Relaxed structures from a DFT study of Pb on Si's site at the quadruple Shockley stacking fault (4,4) on (0001) in SiC (P63mc); 4H polytype

They can include metastable forms, forms that only their symmetry keeps from distorting, and reference structures, such as a clean host or a free molecule. Many lattices were held, and may come from another functional. Learned potentials proposed many of the starting structures, and made any amorphous part.

A periodic cell with the fault and a point defect at one site (144 C, 1 Pb and 143 Si atoms), relaxed in r2SCAN:
288
Lattice="9.2277 -5.3276 0 0 10.6552 0 0 0 30.1986" pbc="T T T"
Si 4.614 -2.664 0.009
Si 7.69 -2.664 0.009
Si 0 0 0.008
Si 3.076 0 0.008
Si 6.152 0 0.008
Si 1.538 2.664 0.008
Si 4.614 2.664 0.008
Si 7.69 2.664 0.009
Si 0 5.327 0.009
Si 3.076 5.328 0.008
Si 6.152 5.327 0.009
Si 1.538 7.991 0.009
C 4.614 -2.664 1.899
C 7.69 -2.664 1.899
C 0 -0.001 1.898
C 3.076 0 1.899
C 6.152 -0.001 1.898
C 1.538 2.663 1.899
C 4.614 2.663 1.899
C 7.69 2.663 1.899
C 0 5.327 1.899
C 3.076 5.327 1.898
C 6.152 5.327 1.899
C 1.538 7.991 1.899
Si 6.152 -3.552 2.522
Si 1.538 -0.888 2.522
Si 4.614 -0.888 2.522
Si 7.69 -0.888 2.522
Si 0 1.775 2.522
Si 3.076 1.775 2.522
Si 6.152 1.775 2.522
Si 1.538 4.439 2.522
Si 4.613 4.439 2.522
Si 7.69 4.439 2.522
Si 0 7.103 2.522
Si 3.076 7.103 2.522
C 6.152 -3.552 4.406
C 1.537 -0.888 4.405
C 4.614 -0.888 4.405
C 7.69 -0.889 4.406
C 0 1.775 4.405
C 3.076 1.775 4.406
C 6.152 1.775 4.405
C 1.538 4.44 4.405
C 4.613 4.439 4.405
C 7.689 4.439 4.406
C 0 7.103 4.406
C 3.076 7.103 4.406
Si 7.689 -4.44 5.037
Si 3.076 -1.775 5.035
Si 6.152 -1.777 5.037
Si 1.538 0.887 5.036
Si 4.614 0.887 5.036
Si 7.69 0.887 5.037
Si 0.001 3.551 5.035
Si 3.076 3.551 5.036
Si 6.151 3.551 5.035
Si 1.538 6.215 5.037
Si 4.614 6.215 5.037
Si 0 8.879 5.037
C 7.689 -4.44 6.927
C 3.076 -1.774 6.923
C 6.152 -1.777 6.927
C 1.538 0.888 6.927
C 4.614 0.888 6.927
C 7.69 0.887 6.927
C 0.002 3.55 6.923
C 3.076 3.551 6.926
C 6.15 3.55 6.923
C 1.538 6.216 6.927
C 4.614 6.216 6.927
C -0.001 8.879 6.927
Si 1.538 -0.888 7.549
Si 4.614 -0.888 7.549
Si 7.694 -0.891 7.547
Si 0.001 1.776 7.549
Si 6.151 1.776 7.549
Si 1.538 4.439 7.549
Si 4.614 4.439 7.549
Si 7.686 4.437 7.547
Si 3.076 7.108 7.547
Si 6.152 -3.552 7.553
Si 3.076 1.775 7.551
Si 0 7.103 7.553
C 6.152 -3.552 9.44
C 1.537 -0.887 9.434
C 4.616 -0.887 9.434
C 7.699 -0.893 9.428
C 0.001 1.774 9.434
C 3.076 1.775 9.437
C 6.152 1.774 9.434
C 1.54 4.44 9.434
C 4.612 4.44 9.434
C 7.681 4.434 9.428
C 0 7.103 9.44
C 3.076 7.114 9.428
Si 6.164 -0.007 10.048
Si 3.076 5.342 10.048
Si 9.216 5.32 10.048
Si 4.615 -2.66 10.064
Si 7.694 -2.667 10.064
Si 3.076 0 10.063
Si 1.539 2.663 10.063
Si 4.614 2.663 10.063
Si 7.687 2.661 10.064
Si 0.004 5.325 10.064
Si 6.148 5.325 10.064
Si 1.538 7.995 10.064
C 6.179 -0.016 11.92
C 9.201 5.312 11.92
C 3.076 5.359 11.92
C 4.617 -2.655 11.953
C 7.697 -2.67 11.953
C 3.076 0.003 11.954
C 1.541 2.662 11.954
C 4.612 2.662 11.954
C 7.684 2.657 11.953
C 0.009 5.325 11.953
C 6.144 5.325 11.953
C 1.536 8 11.953
Si 1.501 0.866 12.54
Si 4.652 0.866 12.54
Si 3.076 3.595 12.539
Si 3.076 -1.771 12.584
Si 6.164 -1.781 12.577
Si 7.7 0.881 12.577
Si 0.005 3.549 12.584
Si 6.148 3.549 12.584
Si 9.217 3.546 12.577
Si 1.54 6.228 12.577
Si 4.613 6.228 12.577
Si 7.68 6.208 12.577
C 1.326 0.765 14.381
C 4.827 0.765 14.381
C 3.077 3.798 14.381
C 3.076 -1.762 14.476
C 6.184 -1.802 14.469
C 7.729 0.873 14.469
C 0.013 3.544 14.476
C 6.14 3.544 14.476
C 9.196 3.525 14.469
C 7.651 6.201 14.469
C 1.532 6.256 14.469
C 4.622 6.257 14.469
Si 6.152 -3.552 15.104
Si 9.173 -3.57 15.099
Si 4.658 -0.927 15.099
Si 7.704 -0.896 15.105
Pb 3.077 1.776 15.111
Si 6.208 1.758 15.099
Si 7.677 4.432 15.105
Si 1.527 4.497 15.099
Si 4.627 4.497 15.099
Si 0.001 7.103 15.104
Si 3.077 7.119 15.105
Si 1.495 9.728 15.099
C 6.152 -3.552 17.003
C 1.535 -0.884 17.001
C 4.618 -0.884 17.001
C 7.694 -0.89 17.002
C 0.002 1.77 17.001
C 6.151 1.77 17.001
C 1.544 4.441 17.001
C 4.609 4.441 17.001
C 7.687 4.438 17.002
C 0.001 7.103 17.003
C 3.077 7.108 17.002
C 3.077 1.776 17.268
Si 3.077 -1.771 17.626
Si 6.156 -1.776 17.631
Si 7.693 0.885 17.631
Si 0.005 3.549 17.626
Si 6.148 3.549 17.626
Si 9.224 3.551 17.631
Si 1.54 6.219 17.631
Si 4.613 6.219 17.631
Si 7.688 6.212 17.631
Si 1.516 0.875 17.691
Si 4.637 0.875 17.691
Si 3.077 3.578 17.691
C 3.077 -1.773 19.517
C 6.156 -1.776 19.521
C 7.692 0.885 19.521
C 6.149 3.55 19.517
C 0.003 3.55 19.517
C 9.225 3.551 19.521
C 1.54 6.219 19.521
C 4.613 6.219 19.521
C 7.688 6.213 19.521
C 1.52 0.877 19.563
C 4.633 0.877 19.563
C 3.076 3.573 19.563
Si 4.616 -2.661 20.146
Si 7.692 -2.666 20.146
Si 7.688 2.661 20.146
Si 0.004 5.327 20.146
Si 6.149 5.327 20.146
Si 1.538 7.994 20.146
Si 3.077 -0.003 20.163
Si 6.164 -0.007 20.168
Si 1.536 2.665 20.163
Si 4.617 2.665 20.163
Si 3.077 5.341 20.168
Si 9.216 5.321 20.168
C 4.615 -2.662 22.035
C 7.692 -2.665 22.035
C 3.076 -0.002 22.046
C 6.16 -0.004 22.049
C 1.537 2.665 22.046
C 4.616 2.665 22.046
C 7.689 2.663 22.035
C 0.002 5.327 22.035
C 3.076 5.336 22.049
C 6.15 5.327 22.035
C 9.221 5.323 22.049
C 1.538 7.993 22.035
Si 6.152 -3.552 22.659
Si 9.226 -3.554 22.667
Si 4.617 -0.889 22.667
Si 7.695 -0.891 22.667
Si 3.076 1.776 22.668
Si 6.154 1.774 22.667
Si 1.539 4.442 22.667
Si 4.614 4.442 22.667
Si 7.685 4.437 22.667
Si 0.001 7.103 22.66
Si 3.076 7.109 22.667
Si 1.536 9.767 22.667
C 6.152 -3.552 24.546
C 0 7.103 24.546
C 1.537 -0.888 24.551
C 4.615 -0.888 24.551
C 7.693 -0.89 24.551
C 0 1.775 24.551
C 3.076 1.776 24.551
C 6.153 1.775 24.551
C 1.538 4.441 24.551
C 4.614 4.441 24.551
C 7.687 4.438 24.551
C 3.076 7.107 24.55
Si 3.076 -1.775 25.181
Si 6.153 -1.777 25.179
Si 1.538 0.888 25.18
Si 4.615 0.888 25.18
Si 7.691 0.887 25.179
Si 0.001 3.551 25.181
Si 3.076 3.552 25.18
Si 6.151 3.551 25.181
Si 1.538 6.217 25.179
Si 4.614 6.217 25.179
Si 7.689 6.215 25.179
Si -0.001 8.879 25.179
C 7.689 -4.44 27.069
C 3.076 -1.775 27.071
C 6.152 -1.776 27.069
C 1.538 0.888 27.07
C 4.614 0.888 27.07
C 7.69 0.888 27.069
C 0.001 3.551 27.071
C 3.076 3.552 27.07
C 6.151 3.551 27.071
C 1.538 6.216 27.069
C 4.614 6.216 27.069
C 0 8.879 27.069
Si 6.152 -3.552 27.693
Si 1.538 -0.888 27.693
Si 4.614 -0.888 27.693
Si 7.69 -0.888 27.693
Si 0 1.776 27.693
Si 3.076 1.776 27.693
Si 6.152 1.776 27.693
Si 1.538 4.44 27.693
Si 4.614 4.44 27.693
Si 7.69 4.439 27.693
Si 0 7.103 27.693
Si 3.076 7.104 27.693
C 6.152 -3.552 29.577
C 1.538 -0.888 29.577
C 4.614 -0.888 29.577
C 7.69 -0.888 29.577
C 0 1.776 29.577
C 3.076 1.776 29.577
C 6.152 1.776 29.577
C 1.538 4.44 29.577
C 4.614 4.44 29.577
C 7.69 4.439 29.577
C 0 7.103 29.577
C 3.076 7.103 29.577

A periodic cell with the fault and a point defect at one site (144 C, 1 Pb and 143 Si atoms), relaxed in r2SCAN:
288
Lattice="9.2277 -5.3276 0 0 10.6552 0 0 0 30.1986" pbc="T T T"
Si 4.614 -2.665 0.013
Si 7.69 -2.665 0.012
Si 3.076 -0.001 0.012
Si 6.152 -0.001 0.013
Si 1.538 2.663 0.012
Si 4.614 2.663 0.012
Si 7.69 2.663 0.013
Si 0 5.327 0.013
Si 3.076 5.327 0.013
Si 6.152 5.326 0.013
Si 1.538 7.99 0.012
Si 0 10.654 0.012
C 4.614 -2.665 1.903
C 7.69 -2.665 1.902
C 0 -0.001 1.902
C 3.076 -0.001 1.902
C 6.152 -0.001 1.902
C 1.538 2.663 1.902
C 4.614 2.663 1.902
C 7.69 2.663 1.903
C 0 5.327 1.903
C 3.076 5.327 1.903
C 6.152 5.327 1.903
C 1.538 7.991 1.902
Si 6.152 -3.553 2.525
Si 1.538 -0.889 2.525
Si 4.614 -0.889 2.525
Si 7.69 -0.889 2.525
Si 0 1.775 2.525
Si 3.076 1.775 2.525
Si 6.152 1.775 2.525
Si 1.538 4.439 2.525
Si 4.614 4.439 2.525
Si 7.69 4.439 2.525
Si 0 7.103 2.525
Si 3.076 7.103 2.525
C 6.152 -3.552 4.409
C 1.538 -0.888 4.409
C 4.614 -0.888 4.409
C 7.69 -0.889 4.409
C 0 1.775 4.409
C 3.076 1.775 4.409
C 6.152 1.775 4.409
C 1.538 4.439 4.409
C 4.614 4.439 4.409
C 7.69 4.439 4.409
C 0 7.103 4.409
C 3.076 7.103 4.409
Si 7.69 -4.44 5.039
Si 3.076 -1.776 5.039
Si 6.152 -1.776 5.039
Si 1.538 0.887 5.039
Si 4.613 0.887 5.039
Si 7.69 0.887 5.039
Si 0 3.551 5.039
Si 3.076 3.551 5.039
Si 6.152 3.551 5.039
Si 1.538 6.215 5.039
Si 4.614 6.215 5.039
Si 0 8.879 5.039
C 7.691 -4.44 6.929
C 3.076 -1.776 6.929
C 6.152 -1.776 6.929
C 1.538 0.887 6.93
C 4.613 0.887 6.929
C 7.69 0.888 6.929
C 0.001 3.551 6.929
C 3.076 3.551 6.929
C 6.152 3.551 6.929
C 1.538 6.215 6.929
C 4.614 6.215 6.928
C 0 8.879 6.929
Si 6.152 -3.552 7.551
Si 1.538 -0.888 7.553
Si 4.613 -0.888 7.553
Si 7.69 -0.889 7.552
Si 0 1.775 7.553
Si 3.076 1.775 7.553
Si 6.152 1.775 7.552
Si 1.538 4.439 7.553
Si 4.614 4.439 7.551
Si 7.69 4.44 7.553
Si 0 7.103 7.552
Si 3.076 7.103 7.552
C 6.153 -3.553 9.435
C 1.538 -0.888 9.439
C 4.614 -0.888 9.438
C 7.691 -0.888 9.435
C 0.001 1.775 9.439
C 3.076 1.775 9.439
C 6.152 1.775 9.435
C 1.539 4.439 9.438
C 4.614 4.439 9.435
C 7.691 4.44 9.438
C 0 7.104 9.435
C 3.077 7.104 9.435
Si 4.616 -2.665 10.06
Si 7.69 -2.664 10.062
Si 0.002 0 10.066
Si 3.075 0 10.066
Si 6.154 -0.002 10.061
Si 1.539 2.662 10.066
Si 4.615 2.663 10.062
Si 7.689 2.663 10.06
Si 0.001 5.329 10.061
Si 3.076 5.329 10.061
Si 6.151 5.326 10.06
Si 1.539 7.99 10.062
C 4.619 -2.666 11.944
C 7.691 -2.664 11.947
C 6.156 -0.003 11.944
C 4.615 2.663 11.947
C 7.686 2.661 11.944
C 0.001 5.332 11.944
C 3.076 5.332 11.944
C 6.149 5.324 11.944
C 1.539 7.991 11.947
C 0.001 -0.001 11.954
C 3.077 -0.001 11.953
C 1.539 2.663 11.953
Si 6.154 -1.777 12.575
Si 1.539 0.887 12.588
Si 4.622 0.884 12.567
Si 7.691 0.887 12.572
Si 9.222 3.546 12.567
Si 0 3.559 12.567
Si 3.078 3.559 12.567
Si 6.151 3.55 12.575
Si 1.539 6.217 12.575
Si 4.615 6.215 12.572
Si 7.683 6.212 12.567
Si 3.083 8.874 12.567
C 9.225 -1.76 14.445
C 4.631 0.882 14.445
C 9.216 3.539 14.445
C 3.081 3.567 14.445
C 7.675 6.21 14.445
C 3.089 8.867 14.445
C 6.153 -1.777 14.465
C 1.539 0.887 14.494
C 7.691 0.887 14.458
C 6.153 3.551 14.465
C 1.539 6.215 14.465
C 4.615 6.215 14.458
Si 9.19 -3.53 15.06
Si 4.614 -0.888 15.091
Si 7.686 -0.882 15.096
Si 3.116 1.797 15.06
Si 6.161 1.776 15.096
Si 9.225 1.767 15.096
Si 1.539 4.438 15.091
Si 4.62 4.446 15.096
Si 7.692 4.439 15.091
Si 3.08 7.095 15.096
Si 6.144 7.104 15.096
Si 1.539 9.722 15.06
C 9.018 -3.431 16.909
C 3.287 1.896 16.909
C 1.539 9.523 16.909
C 4.605 -0.883 16.99
C 7.663 -0.861 16.993
C 9.218 1.737 16.993
C 6.19 1.785 16.994
C 1.539 4.428 16.99
C 7.7 4.444 16.99
C 4.642 4.467 16.993
C 3.087 7.065 16.993
C 6.115 7.112 16.993
Si 6.144 -1.772 17.619
Si 9.192 -1.735 17.616
Si 4.67 0.898 17.616
Si 7.691 0.887 17.625
Si 9.21 3.498 17.615
Si 3.114 3.593 17.616
Si 6.162 3.556 17.619
Si 1.539 6.204 17.619
Si 4.615 6.215 17.625
Si 7.636 6.225 17.616
Si 3.095 8.825 17.615
Pb 1.539 0.887 17.651
C 7.692 -4.441 19.514
C 3.076 -1.775 19.513
C 6.152 -1.777 19.512
C 4.613 0.886 19.514
C 7.69 0.887 19.517
C 0.002 3.55 19.514
C 3.075 3.55 19.514
C 6.153 3.551 19.512
C 1.539 6.214 19.511
C 4.615 6.215 19.517
C 0.001 8.88 19.514
C 1.539 0.887 19.799
Si 4.616 -2.665 20.145
Si 7.69 -2.665 20.143
Si 6.154 -0.002 20.145
Si 4.615 2.663 20.143
Si 7.689 2.662 20.145
Si 0.001 5.328 20.145
Si 3.076 5.328 20.145
Si 6.151 5.325 20.145
Si 1.539 7.99 20.142
Si 3.101 -0.015 20.206
Si 1.539 2.691 20.206
Si 9.204 5.312 20.206
C 4.618 -2.665 22.035
C 7.692 -2.666 22.033
C 6.154 -0.004 22.035
C 4.613 2.662 22.033
C 7.687 2.662 22.035
C 0.002 5.329 22.035
C 3.075 5.33 22.035
C 6.15 5.324 22.035
C 1.539 7.992 22.033
C 3.097 -0.013 22.079
C 1.539 2.686 22.079
C 9.208 5.315 22.079
Si 9.225 -3.551 22.677
Si 4.627 -0.896 22.683
Si 7.693 -0.889 22.661
Si 3.08 1.777 22.677
Si 6.151 1.772 22.661
Si 4.612 4.438 22.661
Si 7.678 4.431 22.683
Si 1.539 4.453 22.683
Si -0.001 7.105 22.661
Si 3.078 7.105 22.661
Si 6.154 7.1 22.661
Si 1.539 9.763 22.677
C 7.692 -0.89 24.549
C 6.151 1.774 24.549
C 4.613 4.438 24.549
C 0 7.104 24.549
C 3.077 7.104 24.549
C 6.154 7.101 24.549
C 9.226 -3.552 24.559
C 4.623 -0.894 24.563
C 3.078 1.776 24.559
C 1.539 4.448 24.563
C 7.682 4.434 24.563
C 1.539 9.764 24.559
Si 3.079 -1.778 25.185
Si 6.158 -1.78 25.186
Si 1.539 0.887 25.185
Si 4.616 0.885 25.185
Si 7.69 0.887 25.179
Si 6.147 3.548 25.186
Si 9.226 3.55 25.185
Si 0.001 3.553 25.185
Si 3.076 3.553 25.185
Si 1.539 6.22 25.186
Si 4.614 6.214 25.179
Si 7.688 6.213 25.185
C 3.077 -1.777 27.075
C 6.155 -1.779 27.075
C 1.539 0.887 27.074
C 4.615 0.886 27.075
C 7.69 0.887 27.071
C 6.149 3.549 27.075
C 0.001 3.551 27.075
C 3.076 3.551 27.075
C 1.538 6.218 27.075
C 4.614 6.214 27.071
C 7.69 6.214 27.075
C 0 8.878 27.075
Si 4.616 -0.89 27.697
Si 7.691 -0.889 27.698
Si 0 1.775 27.697
Si 3.077 1.775 27.697
Si 6.152 1.774 27.698
Si 1.538 4.44 27.697
Si 4.614 4.439 27.698
Si 7.689 4.438 27.697
Si 0 7.103 27.698
Si 3.077 7.103 27.698
Si 6.152 7.101 27.698
Si 1.538 9.766 27.697
C 4.614 -0.889 29.581
C 7.69 -0.889 29.581
C 0 1.775 29.581
C 3.076 1.775 29.581
C 6.152 1.774 29.581
C 1.538 4.439 29.581
C 4.614 4.439 29.581
C 7.689 4.438 29.581
C 0 7.102 29.581
C 3.077 7.102 29.581
C 6.152 7.102 29.581
C 1.538 9.766 29.581

A periodic cell with the fault and a point defect at one site (144 C, 1 Pb and 143 Si atoms), relaxed in r2SCAN:
288
Lattice="9.2277 -5.3276 0 0 10.6552 0 0 0 30.1986" pbc="T T T"
Si 4.615 -2.664 0.004
Si 7.691 -2.664 0.005
Si 0.001 0 0.005
Si 3.077 0 0.005
Si 6.153 -0.001 0.004
Si 1.539 2.663 0.005
Si 4.614 2.663 0.005
Si 7.69 2.663 0.004
Si 0.001 5.327 0.004
Si 3.076 5.327 0.004
Si 6.152 5.327 0.004
Si 1.539 7.991 0.005
C 4.614 -2.664 1.894
C 7.69 -2.665 1.895
C 0 -0.001 1.895
C 3.076 -0.001 1.895
C 6.152 -0.001 1.894
C 1.538 2.663 1.895
C 4.614 2.663 1.895
C 7.69 2.663 1.894
C 0 5.327 1.894
C 3.076 5.327 1.894
C 6.152 5.327 1.894
C 1.538 7.991 1.895
Si 1.538 -0.888 2.518
Si 4.614 -0.889 2.518
Si 7.691 -0.888 2.517
Si 0 1.775 2.518
Si 3.076 1.775 2.518
Si 6.152 1.774 2.517
Si 1.538 4.439 2.518
Si 4.613 4.439 2.517
Si 7.69 4.439 2.518
Si -0.001 7.103 2.517
Si 3.077 7.103 2.517
Si 6.152 7.102 2.517
C 1.538 -0.888 4.403
C 4.615 -0.889 4.403
C 7.691 -0.888 4.401
C 0 1.775 4.403
C 3.075 1.775 4.403
C 6.152 1.774 4.401
C 9.226 1.776 4.401
C 1.538 4.441 4.403
C 4.612 4.44 4.401
C 7.688 4.438 4.403
C 3.077 7.104 4.401
C 6.152 7.101 4.401
Si 7.69 -4.44 5.032
Si 3.076 -1.777 5.032
Si 6.156 -1.779 5.029
Si 1.538 0.887 5.034
Si 4.614 0.887 5.032
Si 7.689 0.887 5.034
Si 6.148 3.549 5.029
Si 0 3.551 5.032
Si 3.076 3.551 5.032
Si 1.538 6.219 5.029
Si 4.614 6.215 5.034
Si 0 8.879 5.032
C 3.077 -1.775 6.923
C 6.161 -1.782 6.916
C 1.537 0.887 6.925
C 4.613 0.885 6.923
C 7.689 0.887 6.927
C 6.142 3.546 6.916
C 0.002 3.552 6.923
C 3.073 3.552 6.923
C 9.225 3.553 6.923
C 1.538 6.226 6.916
C 4.613 6.215 6.927
C 7.69 6.213 6.923
Si 1.537 -0.888 7.549
Si 4.626 -0.896 7.533
Si 7.693 -0.89 7.55
Si 0 1.775 7.549
Si 3.075 1.775 7.549
Si 6.148 1.773 7.55
Si 9.227 1.779 7.55
Si 4.609 4.437 7.55
Si 7.676 4.432 7.533
Si 1.537 4.454 7.534
Si 3.076 7.107 7.55
Si 6.155 7.1 7.55
C 1.537 -0.886 9.44
C 4.64 -0.904 9.405
C 7.698 -0.89 9.438
C 0.001 1.774 9.44
C 3.073 1.774 9.44
C 6.145 1.769 9.438
C 9.225 1.784 9.438
C 4.605 4.437 9.438
C 7.662 4.424 9.405
C 1.537 4.471 9.405
C 3.077 7.111 9.438
C 6.157 7.097 9.438
Si 3.114 -0.023 10.026
Si 1.537 2.708 10.026
Si 9.188 5.305 10.026
Si 4.624 -2.67 10.063
Si 7.693 -2.666 10.069
Si 6.161 -0.007 10.063
Si 4.61 2.661 10.069
Si 7.678 2.658 10.063
Si 0 5.339 10.063
Si 3.074 5.339 10.063
Si 6.141 5.32 10.063
Si 1.537 7.995 10.069
C 3.289 -0.124 11.869
C 1.537 2.91 11.869
C 9.013 5.204 11.869
C 7.699 -2.67 11.96
C 6.189 -0.014 11.956
C 9.22 0.039 11.956
C 7.658 2.637 11.956
C 4.603 2.658 11.96
C 6.113 5.314 11.956
C 3.082 5.367 11.956
C 1.537 8.003 11.96
C 4.644 7.965 11.956
Si 6.162 -1.783 12.588
Si 9.21 -1.721 12.581
Pb 1.537 0.887 12.588
Si 4.67 0.875 12.581
Si 7.689 0.887 12.586
Si 6.14 3.545 12.588
Si 9.187 3.509 12.581
Si 3.092 3.607 12.581
Si 1.537 6.228 12.588
Si 4.613 6.215 12.586
Si 7.633 6.202 12.581
Si 3.115 8.837 12.581
C 7.691 -4.441 14.477
C 3.075 -1.774 14.477
C 6.152 -1.776 14.479
C 4.612 0.887 14.477
C 7.689 0.888 14.478
C 0.001 3.55 14.477
C 3.074 3.55 14.477
C 6.151 3.551 14.479
C 1.537 6.216 14.479
C 4.613 6.215 14.478
C 0 8.881 14.477
C 1.537 0.888 14.742
Si 4.614 -0.888 15.114
Si 7.689 -0.887 15.113
Si 6.153 1.775 15.113
Si 9.226 1.775 15.113
Si 1.537 4.44 15.114
Si 4.613 4.441 15.113
Si 7.689 4.439 15.114
Si 3.077 7.102 15.113
Si 6.15 7.103 15.113
Si 9.205 -3.539 15.168
Si 3.097 1.788 15.168
Si 1.537 9.742 15.168
C 9.208 -3.541 17.047
C 4.611 -0.887 17.01
C 7.688 -0.886 17.007
C 3.095 1.787 17.047
C 6.153 1.776 17.007
C 9.227 1.774 17.007
C 1.538 4.437 17.01
C 4.615 4.441 17.007
C 7.692 4.441 17.011
C 3.076 7.101 17.007
C 6.149 7.104 17.007
C 1.538 9.745 17.047
Si 6.151 -1.776 17.633
Si 9.223 -1.769 17.648
Si 1.538 0.888 17.64
Si 4.622 0.888 17.648
Si 7.689 0.888 17.633
Si 9.223 3.544 17.648
Si 3.08 3.559 17.648
Si 6.152 3.552 17.633
Si 1.538 6.214 17.633
Si 4.614 6.215 17.633
Si 7.681 6.216 17.648
Si 3.08 8.872 17.648
C 3.08 -1.779 19.53
C 6.153 -1.777 19.521
C 1.538 0.888 19.526
C 4.618 0.885 19.53
C 7.69 0.888 19.52
C 9.223 3.549 19.53
C 0 3.557 19.53
C 3.076 3.557 19.53
C 6.151 3.551 19.521
C 1.538 6.217 19.521
C 4.614 6.216 19.52
C 7.685 6.213 19.53
Si 4.617 -2.665 20.151
Si 7.69 -2.664 20.15
Si 3.077 -0.001 20.151
Si 6.155 -0.002 20.151
Si 1.538 2.665 20.151
Si 4.614 2.664 20.151
Si 7.687 2.662 20.151
Si 0 5.331 20.151
Si 3.076 5.331 20.151
Si 6.149 5.326 20.151
Si 9.227 5.327 20.151
Si 1.538 7.991 20.151
C 4.616 -2.665 22.036
C 7.69 -2.664 22.036
C 0 0 22.036
C 3.077 0 22.036
C 6.154 -0.001 22.036
C 1.538 2.664 22.036
C 4.614 2.664 22.036
C 7.688 2.663 22.036
C 0 5.329 22.036
C 3.076 5.33 22.036
C 6.151 5.327 22.036
C 1.538 7.991 22.036
Si 6.152 -3.552 22.661
Si 1.538 -0.888 22.661
Si 4.615 -0.888 22.66
Si 7.691 -0.888 22.661
Si 0 1.776 22.661
Si 3.076 1.776 22.661
Si 6.152 1.775 22.661
Si 1.538 4.441 22.66
Si 4.613 4.44 22.661
Si 7.689 4.439 22.66
Si 0 7.104 22.661
Si 3.076 7.104 22.661
C 6.153 -3.552 24.546
C 1.538 -0.888 24.545
C 4.614 -0.888 24.545
C 7.691 -0.888 24.546
C 0 1.776 24.545
C 3.076 1.776 24.545
C 6.152 1.776 24.546
C 1.538 4.44 24.545
C 4.614 4.44 24.546
C 7.69 4.44 24.545
C 0 7.104 24.546
C 3.076 7.104 24.546
Si 7.69 -4.44 25.175
Si 3.076 -1.776 25.175
Si 6.152 -1.776 25.175
Si 1.538 0.888 25.175
Si 4.614 0.888 25.175
Si 7.69 0.888 25.175
Si 0.001 3.552 25.175
Si 3.076 3.552 25.175
Si 6.152 3.552 25.175
Si 1.538 6.216 25.175
Si 4.614 6.216 25.175
Si 0.001 8.88 25.175
C 7.691 -4.44 27.066
C 3.077 -1.776 27.066
C 6.153 -1.776 27.066
C 1.539 0.888 27.065
C 4.615 0.888 27.066
C 7.691 0.888 27.066
C 0.001 3.552 27.066
C 3.077 3.552 27.066
C 6.153 3.552 27.066
C 1.539 6.215 27.066
C 4.615 6.216 27.066
C 0.001 8.879 27.066
Si 6.153 -3.552 27.689
Si 1.539 -0.888 27.689
Si 4.615 -0.888 27.689
Si 7.691 -0.888 27.689
Si 0.001 1.776 27.689
Si 3.077 1.776 27.689
Si 6.153 1.776 27.689
Si 1.539 4.44 27.689
Si 4.615 4.44 27.689
Si 7.691 4.44 27.689
Si 0.001 7.104 27.689
Si 3.077 7.104 27.689
C 6.153 -3.552 29.573
C 1.539 -0.888 29.573
C 4.614 -0.888 29.573
C 7.691 -0.888 29.573
C 0.001 1.775 29.573
C 3.076 1.775 29.573
C 6.152 1.775 29.573
C 1.539 4.439 29.573
C 4.614 4.439 29.573
C 7.69 4.439 29.573
C 0.001 7.103 29.573
C 3.076 7.103 29.573
